Relaxed point defects in AgAsS (Pnma)

Each is one defect in a periodic cell, named by the atoms that it adds and removes. Nearby atoms may have rearranged, and its site needn't be the most stable one. Unless it was free, the lattice is the bulk crystal's, which may come from another functional.

One interstitial O atom (Ag16As16OS16, charge -2), loosely relaxed in r2SCAN:
49
Lattice="0 7.7264 -6.0476 0 -7.7264 -6.0476 -12.0294 0 0" pbc="T T T"
As -5.906 0.979 -11.244
S -1.986 1.006 -10.757
S -7.923 1.011 -10.314
As -11.864 1.294 -10.125
As -11.973 -2.842 -9.852
Ag -4.013 -2.864 -9.51
Ag -4.08 0.947 -9.401
Ag -8.047 -0.903 -8.606
Ag -8.036 2.905 -8.573
As -0.131 -4.825 -8.316
As -0.17 -0.911 -8.334
As -0.092 2.896 -8.162
S -4.111 -4.828 -7.848
S -4.106 -0.993 -7.754
S -4.118 2.902 -7.745
S -10.063 -4.844 -7.569
S -10.187 -0.94 -7.315
S -10.12 2.89 -7.185
As -6.11 -4.825 -6.892
As -6.139 -0.98 -6.869
As -6.137 2.899 -6.837
Ag -1.962 -4.816 -6.482
Ag -1.873 -1.151 -6.504
Ag -1.874 6.979 -6.493
Ag -1.928 2.905 -6.415
Ag -9.838 -6.774 -5.848
Ag -9.843 -2.923 -5.844
Ag -10.131 0.903 -5.554
Ag -10.129 4.869 -5.556
As -5.905 -2.903 -5.195
As -5.907 0.937 -5.207
As -5.913 4.864 -5.206
O -11.687 -4.813 -5.033
S -1.934 0.897 -4.838
S -1.924 4.908 -4.838
S -1.985 -2.909 -4.718
S -7.921 -2.935 -4.268
S -7.923 0.905 -4.288
S -7.927 4.898 -4.284
As -11.871 -3.2 -4.06
As -11.984 0.92 -3.807
Ag -4.016 0.914 -3.453
Ag -4.076 -2.876 -3.358
Ag -7.871 2.904 -2.717
Ag -8.048 -1.009 -2.566
As -0.183 -1.009 -2.282
S -4.11 -0.94 -1.694
S -10.192 -1.016 -1.282
As -6.147 -0.949 -0.817

One interstitial O atom (Ag16As16OS16), loosely relaxed in r2SCAN:
49
Lattice="0 7.7264 -6.0476 0 -7.7264 -6.0476 -12.0294 0 0" pbc="T T T"
As -5.88 0.815 -11.072
S -1.883 0.96 -10.779
S -7.934 0.963 -10.266
As -11.883 0.986 -9.877
Ag -4.073 -2.913 -9.472
Ag -3.969 0.883 -9.361
Ag -7.983 2.908 -8.617
Ag -8.011 -0.919 -8.535
As -0.259 -4.825 -8.224
As -0.104 -0.955 -8.231
As -0.107 2.9 -8.222
S -4.112 -4.839 -7.795
S -4.137 2.897 -7.784
S -4.077 -1.05 -7.732
S -10.25 -4.821 -7.415
O -7.346 -4.835 -7.376
S -10.125 2.901 -7.29
S -10.156 -0.97 -7.234
As -6.098 -0.963 -6.829
As -6.15 2.895 -6.844
As -5.917 -4.834 -6.518
Ag -1.983 2.907 -6.464
Ag -2.052 -4.812 -6.351
Ag -1.921 -0.967 -6.445
Ag -1.918 6.787 -6.438
Ag -10.022 -6.643 -5.657
Ag -10.037 -3.007 -5.648
Ag -10.135 1.015 -5.577
Ag -10.123 4.782 -5.571
As -5.912 0.967 -5.202
As -5.91 4.827 -5.201
As -5.886 -2.746 -5.034
S -1.962 0.964 -4.793
S -1.959 4.846 -4.794
S -1.889 -2.871 -4.731
S -7.943 0.771 -4.346
S -7.939 5.017 -4.334
S -7.941 -2.889 -4.222
As -11.891 -2.904 -3.829
As -11.996 0.996 -3.828
As -11.996 4.809 -3.826
Ag -4.074 0.948 -3.424
Ag -3.978 -2.825 -3.32
Ag -8.632 2.886 -3.287
Ag -8.007 -0.993 -2.488
As -0.101 -0.966 -2.18
S -4.078 -0.895 -1.675
S -10.153 -0.957 -1.185
As -6.101 -0.966 -0.774

One interstitial O atom (Ag16As16OS16, charge -1, atomic moments summing to 0.6 μB), loosely relaxed in r2SCAN:
49
Lattice="0 7.7264 -6.0476 0 -7.7264 -6.0476 -12.0294 0 0" pbc="T T T"
As -5.898 0.662 -11.041
S -1.908 0.98 -10.748
S -7.961 0.929 -10.247
As -11.896 0.994 -9.874
Ag -4.076 -2.879 -9.514
Ag -3.99 0.823 -9.333
Ag -7.971 2.912 -8.665
Ag -8.026 -0.934 -8.504
As -0.259 -4.827 -8.22
As -0.109 -0.963 -8.228
As -0.102 2.9 -8.209
S -4.039 -4.827 -7.923
S -4.148 2.898 -7.817
S -4.086 -1.09 -7.68
S -10.227 -4.827 -7.454
O -7.294 -4.841 -7.401
S -10.111 2.898 -7.294
S -10.174 -0.995 -7.208
As -6.165 2.896 -6.866
As -6.12 -0.925 -6.799
As -6.123 6.712 -6.798
As -5.865 -4.838 -6.516
Ag -2.01 2.904 -6.471
Ag -2.102 -4.819 -6.353
Ag -1.916 -1.01 -6.429
Ag -1.91 6.828 -6.429
Ag -10.02 -6.607 -5.653
Ag -10.025 -3.059 -5.646
Ag -10.12 1.016 -5.578
Ag -10.117 4.774 -5.575
As -5.907 0.996 -5.231
As -5.908 4.8 -5.23
As -5.895 -2.608 -5.005
S -1.947 0.942 -4.818
S -1.939 4.865 -4.821
S -1.9 -2.901 -4.703
S -7.931 0.769 -4.355
S -7.931 5.036 -4.351
S -7.959 -2.845 -4.203
As -11.891 -2.92 -3.826
As -11.99 1.007 -3.833
As -11.989 4.807 -3.828
Ag -4.082 0.931 -3.454
Ag -3.992 -2.76 -3.291
Ag -8.574 2.901 -3.293
Ag -8.024 -0.976 -2.459
As -0.108 -0.954 -2.185
S -4.086 -0.85 -1.626
S -10.175 -0.937 -1.163
